Relaxed crystal structures

Pt(O2)F6 (P-1), relaxed in r2SCAN:
{"group": "P-1", "cell": {"a": 4.941, "b": 4.968, "c": 5.234, "alpha": 89.22, "beta": 88.95, "gamma": 79.81}, "sites": [["Pt", "1a", 0, 0, 0], ["O", "2i", 0.4385, 0.6106, 0.4919], ["F", "2i", 0.105, 0.2888, 0.8119], ["F", "2i", 0.1206, 0.1371, 0.2992], ["F", "2i", 0.3504, 0.7818, 0.9452]]}

PtXeF6 (P-1), relaxed in r2SCAN:
{"group": "P-1", "cell": {"a": 5.001, "b": 5.344, "c": 5.848, "alpha": 90.77, "beta": 90.27, "gamma": 108.72}, "sites": [["Pt", "1a", 0, 0, 0], ["Xe", "1h", 0.5, 0.5, 0.5], ["F", "2i", 0.0593, 0.722, 0.8307], ["F", "2i", 0.0932, 0.8666, 0.2729], ["F", "2i", 0.3795, 0.2054, 0.9647]]}

PtKrF6 (P-1), relaxed in r2SCAN:
{"group": "P-1", "cell": {"a": 4.915, "b": 5.203, "c": 6.061, "alpha": 87.71, "beta": 89.85, "gamma": 71.56}, "sites": [["Pt", "1a", 0, 0, 0], ["Kr", "1h", 0.5, 0.5, 0.5], ["F", "2i", 0.0603, 0.2921, 0.84], ["F", "2i", 0.1082, 0.1191, 0.2594], ["F", "2i", 0.3816, 0.7926, 0.9561]]}

FePtF6 (P-1), relaxed in r2SCAN:
{"group": "P-1", "cell": {"a": 4.993, "b": 5.043, "c": 5.411, "alpha": 63.35, "beta": 89.6, "gamma": 61.02}, "sites": [["Fe", "1a", 0, 0, 0], ["Pt", "1f", 0.5, 0, 0.5], ["F", "2i", 0.0882, 0.543, 0.2291], ["F", "2i", 0.2529, 0.851, 0.7531], ["F", "2i", 0.3869, 0.8607, 0.2488]]}
